Relaxed structures from a DFT study of TiI4 adsorbed on Si/Ti-terminated Ti5Si3(0001)

They can include metastable forms and reference structures, such as a clean host or a free molecule. Learned potentials proposed many of the starting structures, and made any amorphous part.

A slab (I4Si36Ti55, net moment 1.7 μB), relaxed in rev-vdW-DF2 with the first 48 atoms held:
95
Lattice="12.894 0 0 -6.447 11.1665 0 0 0 27.5" pbc="T T F"
Si 6.447 0.807 6
Si 2.525 1.458 6
Si 10.369 1.458 6
Ti 0 1.858 6
Ti 4.838 2.793 6
Ti 8.056 2.793 6
Si 0 4.529 6
Si 3.922 5.18 6
Si 8.972 5.18 6
Ti 6.447 5.58 6
Ti -1.609 6.515 6
Ti 1.609 6.515 6
Si 6.447 8.251 6
Si -2.525 8.902 6
Si 2.525 8.902 6
Ti 0 9.303 6
Ti -4.838 10.237 6
Ti 4.838 10.237 6
Ti 4.298 0 7.276
Ti 8.596 0 7.276
Ti -2.149 3.722 7.276
Ti 2.149 3.722 7.276
Ti -4.298 7.444 7.276
Ti 4.298 7.444 7.276
Ti 1.609 0.929 8.552
Ti 11.285 0.929 8.552
Ti 6.447 1.864 8.552
Si 3.922 2.264 8.552
Si 8.972 2.264 8.552
Si 0 2.915 8.552
Ti 4.838 4.651 8.552
Ti 8.056 4.651 8.552
Ti 0 5.586 8.552
Si -2.525 5.987 8.552
Si 2.525 5.987 8.552
Si 6.447 6.637 8.552
Ti -1.609 8.373 8.552
Ti 1.609 8.373 8.552
Ti 6.447 9.308 8.552
Si -3.922 9.709 8.552
Si 3.922 9.709 8.552
Si 0 10.36 8.552
Ti 4.298 0 9.829
Ti 8.596 0 9.829
Ti -2.149 3.722 9.829
Ti 2.149 3.722 9.829
Ti -4.298 7.444 9.829
Ti 4.298 7.444 9.829
Si 6.437 0.771 11.138
Si 2.565 1.478 11.103
Ti 0.011 1.815 11.062
Ti 4.861 2.812 11.056
Ti 8.019 2.814 11.11
Si 0.007 4.481 11.098
Si 3.895 5.196 11.072
Si 8.997 5.206 11.137
Ti 6.442 5.551 11.056
Ti -1.566 6.526 11.058
Ti 1.584 6.529 11.08
Si 6.45 8.207 11.103
Si -2.539 8.91 11.069
Si 2.57 8.92 11.098
Ti 0.012 9.26 11.058
Ti -4.855 10.247 11.084
Ti 4.881 10.25 11.062
Si 10.341 1.474 11.153
Ti 2.173 3.739 12.533
Ti -2.141 3.75 12.517
Ti 4.295 7.415 12.533
Ti -4.271 7.48 12.524
Ti -2.167 11.125 12.524
Ti 2.129 11.146 12.517
Ti 4.869 4.633 13.426
Ti 1.592 0.932 13.467
Ti 0.01 5.57 13.47
Ti -1.629 8.385 13.457
Ti 1.628 8.372 13.47
Ti 6.436 9.321 13.468
Si 3.936 2.254 13.606
Si 8.927 2.29 13.584
Si 0.008 2.911 13.594
Si -2.463 6.029 13.63
Si 6.463 6.63 13.606
Si 3.93 9.704 13.595
Si -0.006 10.285 13.63
Ti 11.217 0.968 13.65
Ti 6.439 1.784 13.653
Ti 8.121 4.698 13.653
Si 2.5 6.001 13.693
Si -3.967 9.735 13.709
Ti 8.815 2.354 16.156
I 11.213 0.972 16.394
I 6.307 1.385 16.366
I 8.401 5.011 16.366
I 8.899 2.305 18.875

A slab (I4Si36Ti55, net moment 1.5 μB), relaxed in rev-vdW-DF2 with the first 48 atoms held:
95
Lattice="12.894 0 0 -6.447 11.1665 0 0 0 27.5" pbc="T T F"
Si 6.447 0.807 6
Si 2.525 1.458 6
Si 10.369 1.458 6
Ti 0 1.858 6
Ti 4.838 2.793 6
Ti 8.056 2.793 6
Si 0 4.529 6
Si 3.922 5.18 6
Si 8.972 5.18 6
Ti 6.447 5.58 6
Ti -1.609 6.515 6
Ti 1.609 6.515 6
Si 6.447 8.251 6
Si -2.525 8.902 6
Si 2.525 8.902 6
Ti 0 9.303 6
Ti -4.838 10.237 6
Ti 4.838 10.237 6
Ti 4.298 0 7.276
Ti 8.596 0 7.276
Ti -2.149 3.722 7.276
Ti 2.149 3.722 7.276
Ti -4.298 7.444 7.276
Ti 4.298 7.444 7.276
Ti 1.609 0.929 8.552
Ti 11.285 0.929 8.552
Ti 6.447 1.864 8.552
Si 3.922 2.264 8.552
Si 8.972 2.264 8.552
Si 0 2.915 8.552
Ti 4.838 4.651 8.552
Ti 8.056 4.651 8.552
Ti 0 5.586 8.552
Si -2.525 5.987 8.552
Si 2.525 5.987 8.552
Si 6.447 6.637 8.552
Ti -1.609 8.373 8.552
Ti 1.609 8.373 8.552
Ti 6.447 9.308 8.552
Si -3.922 9.709 8.552
Si 3.922 9.709 8.552
Si 0 10.36 8.552
Ti 4.298 0 9.829
Ti 8.596 0 9.829
Ti -2.149 3.722 9.829
Ti 2.149 3.722 9.829
Ti -4.298 7.444 9.829
Ti 4.298 7.444 9.829
Ti -1.591 6.528 11.047
Ti 1.591 6.527 11.047
Ti -4.877 10.277 11.036
Ti 4.875 10.277 11.037
Si 2.556 1.489 11.083
Si 10.337 1.489 11.083
Ti 0 1.835 11.076
Ti 4.869 2.82 11.078
Ti 8.025 2.82 11.077
Si 0 4.5 11.069
Si 3.884 5.209 11.123
Si 9.009 5.209 11.123
Ti 6.446 5.566 11.083
Si 6.447 8.242 11.054
Ti 0 9.215 11.078
Si 6.447 0.758 11.179
Si -2.568 8.913 11.182
Si 2.566 8.913 11.181
Ti 4.249 0.026 12.515
Ti 8.646 0.025 12.514
Ti -2.126 3.716 12.532
Ti 2.127 3.716 12.532
Ti 4.369 7.47 12.528
Ti 8.525 7.469 12.528
Ti 0.001 5.632 13.402
Ti 6.447 9.309 13.436
Si 0 10.287 13.421
Ti 1.61 0.961 13.461
Ti 11.285 0.961 13.46
Ti 4.875 4.629 13.477
Ti 8.018 4.628 13.477
Si -2.578 5.988 13.534
Si 2.579 5.988 13.533
Si 3.932 2.288 13.64
Si 8.963 2.288 13.638
Si -4.003 9.757 13.592
Si 4.003 9.757 13.595
Ti 6.448 1.771 13.687
Si 0 2.912 13.695
Si 6.447 6.596 13.733
Ti -1.748 8.433 13.774
Ti 1.746 8.433 13.774
I 0 7.14 15.737
Ti -0.001 10.179 15.826
I 6.448 1.628 16.493
I -2.547 9.596 16.507
I 2.546 9.596 16.507

A slab (I4Si36Ti55, net moment 1.6 μB), relaxed in rev-vdW-DF2 with the first 48 atoms held:
95
Lattice="12.894 0 0 -6.447 11.1665 0 0 0 27.5" pbc="T T F"
Si 6.447 0.807 6
Si 2.525 1.458 6
Si 10.369 1.458 6
Ti 0 1.858 6
Ti 4.838 2.793 6
Ti 8.056 2.793 6
Si 0 4.529 6
Si 3.922 5.18 6
Si 8.972 5.18 6
Ti 6.447 5.58 6
Ti -1.609 6.515 6
Ti 1.609 6.515 6
Si 6.447 8.251 6
Si -2.525 8.902 6
Si 2.525 8.902 6
Ti 0 9.303 6
Ti -4.838 10.237 6
Ti 4.838 10.237 6
Ti 4.298 0 7.276
Ti 8.596 0 7.276
Ti -2.149 3.722 7.276
Ti 2.149 3.722 7.276
Ti -4.298 7.444 7.276
Ti 4.298 7.444 7.276
Ti 1.609 0.929 8.552
Ti 11.285 0.929 8.552
Ti 6.447 1.864 8.552
Si 3.922 2.264 8.552
Si 8.972 2.264 8.552
Si 0 2.915 8.552
Ti 4.838 4.651 8.552
Ti 8.056 4.651 8.552
Ti 0 5.586 8.552
Si -2.525 5.987 8.552
Si 2.525 5.987 8.552
Si 6.447 6.637 8.552
Ti -1.609 8.373 8.552
Ti 1.609 8.373 8.552
Ti 6.447 9.308 8.552
Si -3.922 9.709 8.552
Si 3.922 9.709 8.552
Si 0 10.36 8.552
Ti 4.298 0 9.829
Ti 8.596 0 9.829
Ti -2.149 3.722 9.829
Ti 2.149 3.722 9.829
Ti -4.298 7.444 9.829
Ti 4.298 7.444 9.829
Ti 8.03 2.808 11.05
Ti -1.571 6.537 11.046
Ti 1.57 6.537 11.044
Ti 0 9.259 11.046
Si 2.564 1.48 11.116
Si 10.329 1.48 11.116
Ti 0 1.826 11.095
Ti 4.864 2.809 11.052
Si 0 4.506 11.068
Ti 6.447 5.55 11.05
Si 6.447 8.206 11.115
Si -2.546 8.914 11.069
Si 2.544 8.913 11.068
Ti -4.865 10.253 11.094
Ti 4.865 10.253 11.095
Si 6.447 0.769 11.162
Si 3.889 5.199 11.164
Si 9.004 5.198 11.162
Ti -2.095 3.724 12.528
Ti 2.095 3.722 12.529
Ti -4.271 7.488 12.528
Ti 4.27 7.491 12.528
Ti -2.173 11.12 12.528
Ti 2.174 11.117 12.528
Ti 0.001 5.583 13.449
Ti -1.613 8.375 13.45
Ti 1.611 8.373 13.449
Ti 1.62 0.934 13.486
Ti 11.274 0.935 13.487
Ti 6.447 9.295 13.486
Ti 6.448 1.894 13.633
Si 3.914 2.259 13.575
Si 8.981 2.258 13.572
Ti 4.866 4.635 13.632
Ti 8.029 4.634 13.633
Si -2.487 6.008 13.602
Si 2.489 6.007 13.599
Si 6.447 6.647 13.574
Si 0 10.315 13.603
Si 0 2.866 13.738
Si -3.963 9.732 13.736
Si 3.964 9.732 13.739
I 6.451 1.067 16.322
Ti 6.444 3.721 16.317
I 8.744 5.046 16.322
I 4.147 5.052 16.32
I 6.441 3.722 18.995

A slab (I4Si36Ti55, net moment 3.1 μB), relaxed in rev-vdW-DF2 with the first 48 atoms held:
95
Lattice="12.894 0 0 -6.447 11.1665 0 0 0 27.5" pbc="T T F"
Si 6.447 0.807 6
Si 2.525 1.458 6
Si 10.369 1.458 6
Ti 0 1.858 6
Ti 4.838 2.793 6
Ti 8.056 2.793 6
Si 0 4.529 6
Si 3.922 5.18 6
Si 8.972 5.18 6
Ti 6.447 5.58 6
Ti -1.609 6.515 6
Ti 1.609 6.515 6
Si 6.447 8.251 6
Si -2.525 8.902 6
Si 2.525 8.902 6
Ti 0 9.303 6
Ti -4.838 10.237 6
Ti 4.838 10.237 6
Ti 4.298 0 7.276
Ti 8.596 0 7.276
Ti -2.149 3.722 7.276
Ti 2.149 3.722 7.276
Ti -4.298 7.444 7.276
Ti 4.298 7.444 7.276
Ti 1.609 0.929 8.552
Ti 11.285 0.929 8.552
Ti 6.447 1.864 8.552
Si 3.922 2.264 8.552
Si 8.972 2.264 8.552
Si 0 2.915 8.552
Ti 4.838 4.651 8.552
Ti 8.056 4.651 8.552
Ti 0 5.586 8.552
Si -2.525 5.987 8.552
Si 2.525 5.987 8.552
Si 6.447 6.637 8.552
Ti -1.609 8.373 8.552
Ti 1.609 8.373 8.552
Ti 6.447 9.308 8.552
Si -3.922 9.709 8.552
Si 3.922 9.709 8.552
Si 0 10.36 8.552
Ti 4.298 0 9.829
Ti 8.596 0 9.829
Ti -2.149 3.722 9.829
Ti 2.149 3.722 9.829
Ti -4.298 7.444 9.829
Ti 4.298 7.444 9.829
Ti 0.003 1.821 11.026
Ti 6.437 5.539 11.036
Si 6.449 0.764 11.12
Si 2.57 1.48 11.12
Si 10.332 1.48 11.13
Ti 4.878 2.805 11.055
Ti 8.019 2.803 11.056
Si -0.003 4.471 11.129
Si 3.896 5.179 11.08
Si 8.98 5.185 11.089
Ti -1.589 6.519 11.083
Ti 1.576 6.516 11.076
Si -2.568 8.915 11.11
Si 2.535 8.917 11.131
Ti -0.019 9.261 11.075
Ti -4.862 10.266 11.063
Ti 4.87 10.253 11.092
Si 6.47 8.22 11.2
Ti 4.281 7.427 12.394
Ti 2.18 3.738 12.514
Ti 10.706 3.768 12.528
Ti -4.261 7.391 12.536
Ti -2.127 11.142 12.531
Ti 2.144 11.146 12.529
Ti 1.611 0.928 13.492
Ti 11.307 0.939 13.496
Ti 6.454 1.812 13.542
Si -0.001 2.985 13.48
Ti 4.843 4.645 13.498
Ti 8.059 4.633 13.51
Ti 0.002 5.634 13.473
Si 6.436 6.626 13.525
Ti -1.59 8.361 13.483
Si 3.902 2.234 13.572
Si 8.999 2.236 13.58
Ti 1.626 8.369 13.639
Si -3.912 9.684 13.59
Si 3.944 9.684 13.607
Si -2.495 5.999 13.735
Si 2.551 5.964 13.65
Si 0.008 10.332 13.672
Ti 6.457 9.266 13.801
Ti 4.266 7.474 14.989
I 0.02 0.402 15.72
I 6.447 3.699 15.678
I 2.019 8.255 16.451
I 6.409 8.018 16.552
